Relaxed structures: P-6m2 WC(10-10) on Pmc21 InGaN2(100) [wurtzite (11-20)]

4 cells of WC(10-10) on 1 of InGaN2(100), with [0001] along [001]; the film is strained by +0.7% and −3.8% in the plane and +0.9% along its normal. The learned potential PET-MAD placed the film on the substrate, for up to three pairs of terminations. DFT then relaxed up to 6 Å on each side of the interface, with the rest of the substrate held and the rest of the film rigid, and the same atoms of each slab alone.

The strained slab of P-6m2 WC(10-10) alone (20 C and 20 W atoms), relaxed in r2SCAN+rVV10:
40
Lattice="5.4497 0 0 0 5.8485 0 0 0 24" pbc="T T F"
C 2.131 1.467 6.611
C 4.856 1.467 6.611
C 2.131 4.391 6.611
C 4.856 4.391 6.611
W 0.769 0.005 7.247
W 3.494 0.005 7.247
W 0.769 2.929 7.247
W 3.494 2.929 7.247
C 2.131 0.005 8.964
C 4.856 0.005 8.964
C 2.131 2.929 8.964
C 4.856 2.929 8.964
W 0.768 1.467 9.805
W 3.493 1.467 9.805
W 0.768 4.391 9.805
W 3.493 4.391 9.805
C 2.131 1.467 11.492
C 4.856 1.467 11.492
C 2.131 4.391 11.492
C 4.856 4.391 11.492
W 0.768 0.005 12.339
W 3.493 0.005 12.339
W 0.768 2.929 12.339
W 3.493 2.929 12.339
C 2.127 0.006 14.033
C 4.852 0.006 14.033
C 2.127 2.93 14.033
C 4.852 2.93 14.033
W 0.767 1.468 14.894
W 3.492 1.468 14.894
W 0.767 4.392 14.894
W 3.492 4.392 14.894
C 2.127 1.468 16.603
C 4.852 1.468 16.603
C 2.127 4.392 16.603
C 4.852 4.392 16.603
W 0.766 0.006 17.356
W 3.491 0.006 17.356
W 0.766 2.93 17.356
W 3.491 2.93 17.356

The interface (20 C, 14 Ga, 14 In, 28 N and 20 W atoms), relaxed in r2SCAN+rVV10:
96
Lattice="5.4497 0 0 0 5.8485 0 0 0 48" pbc="T T F"
N 1.891 2.066 6.791
N 4.616 3.784 6.787
Ga 0.09 2.215 7.114
Ga 2.816 3.635 7.113
In 2.705 0.974 8.426
In 5.43 4.876 8.424
N 4.872 1.088 8.531
N 2.149 4.763 8.531
Ga 0.01 2.002 10.204
N 1.956 2.067 10.153
Ga 2.736 3.847 10.203
N 4.682 3.783 10.151
In 2.726 1.012 11.839
N 4.896 1.078 11.839
In 0.001 4.837 11.839
N 2.172 4.771 11.839
Ga 0.007 1.987 13.509
N 1.951 2.085 13.509
N 4.676 3.763 13.509
Ga 2.732 3.862 13.509
In 2.726 1.012 15.18
N 4.896 1.078 15.18
In 0.001 4.837 15.18
N 2.172 4.771 15.18
Ga 0.007 1.987 16.85
N 1.951 2.085 16.85
N 4.676 3.763 16.85
Ga 2.732 3.862 16.85
In 2.726 1.012 18.521
N 4.896 1.078 18.521
In 0.001 4.837 18.521
N 2.172 4.771 18.521
Ga 0.007 1.987 20.192
N 1.951 2.085 20.192
N 4.676 3.763 20.192
Ga 2.732 3.862 20.192
In 2.726 1.012 21.862
N 4.896 1.078 21.862
In 0.001 4.837 21.862
N 2.172 4.771 21.862
Ga 0.007 1.987 23.533
N 1.951 2.085 23.533
N 4.676 3.763 23.533
Ga 2.732 3.862 23.533
In 2.742 0.995 25.162
N 4.905 1.086 25.249
N 2.18 4.762 25.249
In 0.018 4.853 25.161
N 1.947 2.087 26.823
N 4.672 3.762 26.823
Ga 0.026 2.023 26.892
Ga 2.75 3.826 26.892
In 2.736 0.982 28.396
In 0.012 4.867 28.396
N 4.942 1.165 28.651
N 2.217 4.684 28.65
C 5.029 1.436 30.151
C 2.304 4.413 30.151
C 2.297 1.465 30.424
C 5.022 4.384 30.424
W 0.939 0.002 31.128
W 0.934 2.925 31.067
W 3.659 2.925 31.067
W 3.664 5.847 31.128
C 2.301 2.926 32.749
C 5.026 2.924 32.749
C 2.303 0.003 32.778
C 5.027 5.846 32.778
W 0.939 1.468 33.611
W 3.664 1.468 33.611
W 0.939 4.381 33.611
W 3.663 4.381 33.611
C 2.301 1.462 35.294
C 5.026 1.462 35.294
C 2.301 4.387 35.294
C 5.026 4.387 35.294
W 0.939 0 36.141
W 3.664 0 36.141
W 0.939 2.925 36.141
W 3.664 2.925 36.141
C 2.297 0.001 37.835
C 5.022 0.001 37.835
C 2.297 2.925 37.835
C 5.022 2.925 37.835
W 0.938 1.463 38.696
W 3.662 1.463 38.696
W 0.938 4.388 38.696
W 3.662 4.388 38.696
C 2.298 1.463 40.406
C 5.022 1.463 40.406
C 2.298 4.388 40.406
C 5.022 4.388 40.406
W 0.936 0.001 41.158
W 3.661 0.001 41.158
W 0.936 2.925 41.158
W 3.661 2.925 41.158
